Relaxed structures: ZnS0.1875Te0.8125/GaAs0.25Sb0.75 on InAs0.4375P0.5625(110)

Each layer is strained to the substrate's lattice, and an alloy is one quasirandom cell.

Bulk ZnS0.1875Te0.8125, strained in its (110) plane (3 S, 13 Te and 16 Zn atoms), relaxed in r2SCAN+rVV10:
32
Lattice="8.4471 0 0 0 11.946 0 0 0 8.4007" pbc="T T T"
S 2.046 4.479 1.119
Te 6.375 4.495 1.101
Zn 4.046 5.792 1.085
Te 2.057 10.457 1.1
Te 6.394 10.454 1.111
Zn 4.226 11.908 1.072
Zn 0.002 0.143 1.219
Zn 0.146 5.959 1.2
Zn 1.966 2.995 3.012
S 0.038 1.548 3.127
Te 4.204 1.555 3.123
Zn 6.507 2.855 3.133
S 0.028 7.414 3.114
Te 4.201 7.437 3.116
Zn 1.948 8.813 3.141
Zn 6.505 8.782 3.133
Zn 0.019 0.17 5.088
Zn 0.013 6.102 5.088
Te 2.057 4.471 5.215
Te 6.392 4.484 5.19
Zn 4.216 5.929 5.222
Te 2.055 10.457 5.185
Te 6.388 10.453 5.2
Zn 4.205 11.943 5.215
Zn 2.085 8.995 7.342
Te 0.031 1.528 7.376
Te 4.191 1.542 7.369
Zn 6.36 3.027 7.353
Te 0.024 7.413 7.376
Te 4.199 7.421 7.383
Zn 6.363 8.957 7.374
Zn 2.076 3.159 7.528

Bulk GaAs0.25Sb0.75, strained in its (110) plane (4 As, 16 Ga and 12 Sb atoms), relaxed in r2SCAN+rVV10:
32
Lattice="8.4471 0 0 0 11.946 0 0 0 8.5011" pbc="T T T"
Sb 6.351 4.448 1.077
As 2.093 4.452 1.086
Ga 0.108 5.918 1.065
Ga 4.112 5.895 1.08
As 2.091 10.478 1.078
Sb 6.349 10.48 1.08
Ga 4.121 11.87 1.068
Ga 0.097 0.006 1.151
Ga 2.029 2.983 3.101
As 0.063 1.463 3.167
Sb 4.187 1.468 3.171
Ga 6.444 2.856 3.179
Sb 0.048 7.489 3.172
Sb 4.169 7.488 3.171
Ga 6.332 8.935 3.171
Ga 2.109 9.119 3.186
Ga 0.112 0.029 5.218
Sb 6.354 4.449 5.292
Sb 2.095 4.45 5.302
Ga 0.018 6.005 5.317
Ga 4.207 5.977 5.299
As 2.093 10.482 5.293
Sb 6.348 10.478 5.295
Ga 4.107 11.897 5.308
Ga 6.338 2.937 7.438
Ga 2.094 9.138 7.435
Sb 0.051 1.466 7.452
Sb 4.17 1.466 7.456
Ga 2.107 3.071 7.54
Sb 0.048 7.491 7.46
Sb 4.174 7.489 7.456
Ga 6.347 8.964 7.453

A superlattice of the two layers (8 As, 32 Ga, 6 S, 24 Sb, 26 Te and 32 Zn atoms), relaxed in r2SCAN:
128
Lattice="8.4471 0 0 0 11.946 0 0 0 33.8036" pbc="T T T"
Zn 4.021 5.8 1.006
Te 2.059 10.395 1.041
S 2.048 4.42 1.109
Te 6.371 4.463 1.063
Te 6.401 10.396 1.139
Zn 4.23 11.861 1.065
Zn 0.007 0.125 1.18
Zn 0.169 5.963 1.154
Zn 1.971 2.926 3.001
S 0.037 1.486 3.129
Te 4.208 1.487 3.134
Zn 6.507 2.798 3.102
S 0.033 7.339 3.136
Te 4.208 7.359 3.114
Zn 1.953 8.73 3.1
Zn 6.513 8.695 3.139
Zn 0.022 0.105 5.077
Zn 0.019 6.029 5.096
Te 2.059 10.39 5.148
Te 2.064 4.405 5.201
Te 6.393 4.417 5.173
Zn 4.218 5.866 5.229
Te 6.391 10.391 5.185
Zn 4.209 11.879 5.223
Zn 6.362 2.955 7.34
Zn 2.087 8.941 7.329
Te 0.036 1.461 7.365
Te 4.192 1.473 7.372
Te 0.028 7.354 7.369
Te 4.2 7.363 7.383
Zn 6.365 8.894 7.354
Zn 2.08 3.091 7.508
S 2.051 4.414 9.491
Te 6.375 4.426 9.491
Zn 4.048 5.732 9.485
Te 2.06 10.386 9.512
Te 6.395 10.392 9.487
Zn 4.226 11.844 9.476
Zn 0.005 0.076 9.605
Zn 0.147 5.886 9.577
Zn 1.968 2.931 11.38
S 0.038 1.482 11.514
Te 4.204 1.488 11.527
Zn 6.506 2.798 11.536
S 0.033 7.345 11.489
Te 4.208 7.365 11.527
Zn 6.512 8.71 11.495
Zn 1.954 8.744 11.569
Zn 0.025 0.08 13.456
Zn 0.016 6.042 13.461
Te 2.051 4.406 13.568
Te 6.396 4.413 13.612
Zn 4.211 5.858 13.641
Te 2.05 10.36 13.648
Te 6.397 10.372 13.552
Zn 4.205 11.827 13.583
Te 0.036 1.45 15.745
Te 4.177 1.452 15.716
Te 0.041 7.43 15.716
Zn 6.345 2.961 15.803
Te 4.181 7.431 15.777
Zn 6.359 8.959 15.789
Zn 2.087 3.091 15.871
Zn 2.083 9.082 15.976
Sb 6.343 10.505 17.84
As 2.09 4.48 17.871
Sb 6.341 4.462 17.884
Ga 0.09 5.907 17.92
As 2.091 10.528 17.948
Ga 4.126 11.899 17.925
Ga 0.082 0.011 18.026
Ga 4.117 5.889 17.976
Ga 2.025 3.066 19.911
As 0.06 1.54 19.982
Sb 4.186 1.553 19.98
Ga 6.445 2.934 20.008
Sb 0.047 7.576 19.958
Sb 4.165 7.575 19.986
Ga 6.329 9.027 19.974
Ga 2.107 9.211 20.043
Ga 0.107 0.098 22.033
Ga 4.105 0.024 22.114
Sb 2.091 4.522 22.12
Sb 6.354 4.522 22.112
Ga 4.205 6.045 22.102
Ga 0.015 6.08 22.106
Sb 6.344 10.546 22.113
As 2.089 10.557 22.135
Sb 0.047 1.543 24.262
Sb 4.17 1.543 24.262
Ga 6.337 3.015 24.254
Sb 0.046 7.556 24.264
Sb 4.173 7.554 24.26
Ga 6.346 9.03 24.272
Ga 2.092 9.2 24.25
Ga 2.103 3.146 24.364
As 2.089 4.525 26.416
Sb 6.35 4.52 26.391
Ga 0.104 5.993 26.385
Ga 4.111 5.965 26.386
Sb 6.35 10.548 26.399
As 2.09 10.553 26.367
Ga 4.122 11.939 26.37
Ga 0.096 0.077 26.456
Ga 2.03 3.047 28.433
As 0.063 1.526 28.478
Sb 4.188 1.533 28.475
Ga 6.446 2.913 28.477
Sb 0.05 7.562 28.5
Sb 4.168 7.568 28.464
Ga 6.333 9.014 28.502
Ga 2.107 9.196 28.454
Ga 0.107 0.114 30.545
As 2.095 10.573 30.532
Ga 4.101 0.06 30.64
Sb 2.104 4.522 30.642
Sb 6.348 4.526 30.561
Ga 0.013 6.063 30.645
Ga 4.213 6.056 30.584
Sb 6.338 10.562 30.632
Ga 2.091 9.065 32.502
Ga 6.34 2.978 32.658
Ga 6.352 8.944 32.712
Sb 0.033 1.515 32.799
Sb 4.186 1.509 32.837
Sb 0.051 7.476 32.83
Sb 4.173 7.473 32.779
Ga 2.098 3.1 32.864
